Relaxed structures from a DFT study of octafluorocyclobutane adsorbed on Si0.5Ge0.5(100), with OH on each dimer's Si and H on its Ge, on alternate sides of the row

They can include metastable forms and reference structures, such as a clean host or a free molecule. Learned potentials proposed many of the starting structures, and made any amorphous part.

A slab (C4F8Ge28H24O4Si28), relaxed in r2SCAN+rVV10 with the first 32 atoms held:
96
Lattice="11.0667 0 0 0 11.0667 0 0 0 32" pbc="T T F"
H 3.598 0.842 5.015
H 9.121 0.841 5.006
H 4.704 1.916 5.021
H 10.257 1.954 5.036
H 0.807 3.582 5.037
H 6.372 3.599 5.017
H 1.93 4.685 5.029
H 7.483 4.721 5.046
H 9.133 6.326 5.044
H 3.584 6.371 5
H 4.724 7.489 5.036
H 10.237 7.505 5.044
H 0.831 9.102 5.049
H 6.342 9.119 5.042
H 1.928 10.234 5.017
H 7.467 10.225 5.018
Ge 2.767 0 5.959
Ge 8.3 0 5.959
Si 0 2.767 5.959
Ge 5.533 2.767 5.959
Ge 2.767 5.533 5.959
Si 8.3 5.533 5.959
Si 0 8.3 5.959
Si 5.533 8.3 5.959
Si 1.383 1.383 7.343
Ge 6.917 1.383 7.343
Si 4.15 4.15 7.343
Ge 9.683 4.15 7.343
Si 1.383 6.917 7.343
Si 6.917 6.917 7.343
Ge 4.15 9.683 7.343
Ge 9.683 9.683 7.343
Si 2.723 2.81 8.676
Si 0.049 5.517 8.703
Ge 5.538 5.527 8.722
Ge 2.756 8.271 8.74
Si 8.258 8.305 8.69
Si 5.547 11.054 8.714
Ge 0.002 0.04 8.76
Ge 8.333 2.736 8.786
Ge 4.119 1.393 9.991
Ge 9.668 6.906 9.991
Si 1.364 4.134 10.134
Si 6.938 4.156 10.065
Si 1.398 9.69 10.056
Si 9.719 1.396 10.223
Ge 4.161 6.907 10.217
Ge 6.906 9.675 10.163
Si 2.774 11.046 11.346
Ge 5.533 2.783 11.387
Si 8.293 5.534 11.357
Ge 11.056 8.323 11.383
Ge 8.342 -0.001 11.632
Si 0.035 2.765 11.57
Ge 2.726 5.488 11.624
Si 5.536 8.303 11.616
Si 1.451 1.278 12.791
Si 6.986 6.844 12.81
Si 4.085 9.753 12.823
Ge 6.837 1.433 12.943
Ge 9.646 4.235 12.865
Ge 1.302 6.988 12.949
Si 9.768 9.618 12.921
Ge 4.211 4.08 12.979
Si 5.008 0.416 14.103
Ge 3.26 2.134 14.116
Si 6.049 5.117 14.119
Ge 8.786 7.778 14.106
Ge 2.267 8.893 14.128
Si 0.494 10.609 14.08
Ge 7.762 3.343 14.16
Si 10.538 6.057 14.15
H 8.345 8.128 15.541
O 0.018 0.008 15.599
H 2.796 2.386 15.557
H 8.167 3.008 15.613
O 5.644 5.645 15.646
H 2.678 8.559 15.568
O 5.358 10.915 15.623
O 10.985 5.678 15.704
F 2.804 5.104 15.797
H 6.087 6.447 15.94
H 0.638 0.55 16.096
H 5.802 0.456 16.221
H 10.296 5.337 16.282
C 2.839 5.302 17.109
F 4.488 3.512 17.245
F 1.196 3.519 17.291
F 2.85 6.612 17.387
C 3.96 4.544 17.918
C 1.747 4.548 17.954
F 4.923 5.301 18.439
F 0.791 5.303 18.495
C 2.866 4.063 18.939
F 2.867 2.758 19.22
F 2.885 4.777 20.073

A slab (C4F8Ge28H24O4Si28), relaxed in r2SCAN+rVV10 with the first 32 atoms held:
96
Lattice="11.0667 0 0 0 11.0667 0 0 0 32" pbc="T T F"
H 3.598 0.842 5.015
H 9.121 0.841 5.006
H 4.704 1.916 5.021
H 10.257 1.954 5.036
H 0.807 3.582 5.037
H 6.372 3.599 5.017
H 1.93 4.685 5.029
H 7.483 4.721 5.046
H 9.133 6.326 5.044
H 3.584 6.371 5
H 4.724 7.489 5.036
H 10.237 7.505 5.044
H 0.831 9.102 5.049
H 6.342 9.119 5.042
H 1.928 10.234 5.017
H 7.467 10.225 5.018
Ge 2.767 0 5.959
Ge 8.3 0 5.959
Si 0 2.767 5.959
Ge 5.533 2.767 5.959
Ge 2.767 5.533 5.959
Si 8.3 5.533 5.959
Si 0 8.3 5.959
Si 5.533 8.3 5.959
Si 1.383 1.383 7.343
Ge 6.917 1.383 7.343
Si 4.15 4.15 7.343
Ge 9.683 4.15 7.343
Si 1.383 6.917 7.343
Si 6.917 6.917 7.343
Ge 4.15 9.683 7.343
Ge 9.683 9.683 7.343
Si 2.722 2.809 8.676
Si 0.046 5.519 8.705
Ge 5.535 5.53 8.721
Ge 2.754 8.274 8.739
Si 8.258 8.303 8.69
Si 5.547 11.05 8.714
Ge 0.003 0.041 8.761
Ge 8.334 2.74 8.784
Ge 4.116 1.388 9.988
Ge 9.664 6.907 9.999
Si 1.364 4.135 10.133
Si 6.938 4.161 10.061
Si 1.399 9.693 10.059
Si 9.723 1.402 10.219
Ge 4.155 6.909 10.216
Ge 6.904 9.668 10.165
Ge 5.535 2.781 11.371
Si 8.283 5.538 11.367
Ge 11.061 8.323 11.386
Si 2.773 11.048 11.357
Ge 8.348 0 11.616
Si 0.037 2.771 11.574
Ge 2.719 5.493 11.623
Si 5.527 8.299 11.622
Si 1.456 1.29 12.806
Si 6.97 6.845 12.831
Si 4.08 9.75 12.833
Ge 6.844 1.43 12.919
Ge 9.646 4.239 12.869
Si 9.776 9.633 12.912
Ge 4.221 4.086 12.957
Ge 1.293 6.982 12.965
Si 5.028 0.414 14.092
Ge 3.291 2.139 14.106
Ge 7.771 3.325 14.149
Si 6.06 5.095 14.126
Si 10.486 6.09 14.147
Ge 8.762 7.817 14.089
Ge 2.259 8.892 14.141
Si 0.495 10.62 14.088
H 8.363 8.15 15.538
O 0.02 0.026 15.607
H 2.893 2.41 15.565
H 8.166 2.978 15.601
H 2.668 8.554 15.584
O 5.393 10.947 15.62
O 5.728 5.645 15.654
O 10.786 5.734 15.747
F 2.469 5.098 16.011
H 6.031 0.396 16.119
H 0.594 0.655 16.055
H 5.258 5.037 16.232
H 10.128 6.068 16.363
F 0.621 3.171 16.572
C 2.061 5.047 17.28
F 4.176 3.848 17.596
C 0.987 3.935 17.603
F 1.728 6.26 17.719
F 2.354 1.989 18.174
C 3.087 4.323 18.233
F 10.977 4.396 18.245
C 2.015 3.223 18.563
F 3.466 5.047 19.284
F 1.641 3.212 19.844

A slab (C4F8Ge28H24O4Si28), relaxed in r2SCAN+rVV10 with the first 32 atoms held:
96
Lattice="11.0667 0 0 0 11.0667 0 0 0 32" pbc="T T F"
H 3.598 0.842 5.015
H 9.121 0.841 5.006
H 4.704 1.916 5.021
H 10.257 1.954 5.036
H 0.807 3.582 5.037
H 6.372 3.599 5.017
H 1.93 4.685 5.029
H 7.483 4.721 5.046
H 9.133 6.326 5.044
H 3.584 6.371 5
H 4.724 7.489 5.036
H 10.237 7.505 5.044
H 0.831 9.102 5.049
H 6.342 9.119 5.042
H 1.928 10.234 5.017
H 7.467 10.225 5.018
Ge 2.767 0 5.959
Ge 8.3 0 5.959
Si 0 2.767 5.959
Ge 5.533 2.767 5.959
Ge 2.767 5.533 5.959
Si 8.3 5.533 5.959
Si 0 8.3 5.959
Si 5.533 8.3 5.959
Si 1.383 1.383 7.343
Ge 6.917 1.383 7.343
Si 4.15 4.15 7.343
Ge 9.683 4.15 7.343
Si 1.383 6.917 7.343
Si 6.917 6.917 7.343
Ge 4.15 9.683 7.343
Ge 9.683 9.683 7.343
Si 2.722 2.809 8.676
Si 0.046 5.518 8.705
Ge 5.535 5.529 8.721
Ge 2.754 8.273 8.74
Si 8.258 8.304 8.69
Si 5.547 11.051 8.715
Ge 0.003 0.04 8.76
Ge 8.334 2.739 8.785
Ge 4.116 1.388 9.989
Ge 9.663 6.906 9.997
Si 1.364 4.134 10.134
Si 6.937 4.16 10.063
Si 1.398 9.692 10.059
Si 9.722 1.4 10.22
Ge 4.155 6.908 10.218
Ge 6.903 9.667 10.165
Ge 5.533 2.781 11.376
Si 8.281 5.539 11.366
Ge 11.059 8.322 11.385
Si 2.772 11.047 11.357
Si 0.037 2.769 11.574
Ge 2.719 5.49 11.626
Si 5.527 8.299 11.623
Ge 8.347 11.064 11.617
Si 1.454 1.286 12.807
Si 6.971 6.846 12.831
Si 4.079 9.749 12.835
Ge 6.843 1.428 12.921
Ge 9.647 4.24 12.866
Si 9.773 9.628 12.911
Ge 4.219 4.085 12.966
Ge 1.292 6.983 12.964
Si 5.026 0.414 14.095
Ge 3.286 2.136 14.111
Ge 7.771 3.324 14.146
Si 6.062 5.097 14.127
Si 10.489 6.09 14.148
Ge 8.761 7.814 14.094
Ge 2.258 8.892 14.143
Si 0.49 10.616 14.087
H 8.355 8.157 15.538
O 0.009 0.02 15.604
H 2.879 2.402 15.569
H 8.166 2.984 15.6
H 2.665 8.553 15.586
O 5.394 10.947 15.623
O 5.744 5.648 15.658
O 10.811 5.734 15.743
F 2.474 5.118 15.975
H 6.047 0.386 16.112
H 0.6 0.616 16.074
H 5.325 5.022 16.255
H 10.105 5.949 16.359
F 0.684 3.185 16.67
C 2.111 5.101 17.257
F 4.171 3.809 17.526
C 1.033 4.017 17.654
F 1.805 6.327 17.679
C 3.157 4.392 18.199
F 11.012 4.509 18.252
F 2.346 2.092 18.414
C 2.058 3.373 18.662
F 3.652 5.16 19.167
F 1.711 3.526 19.943
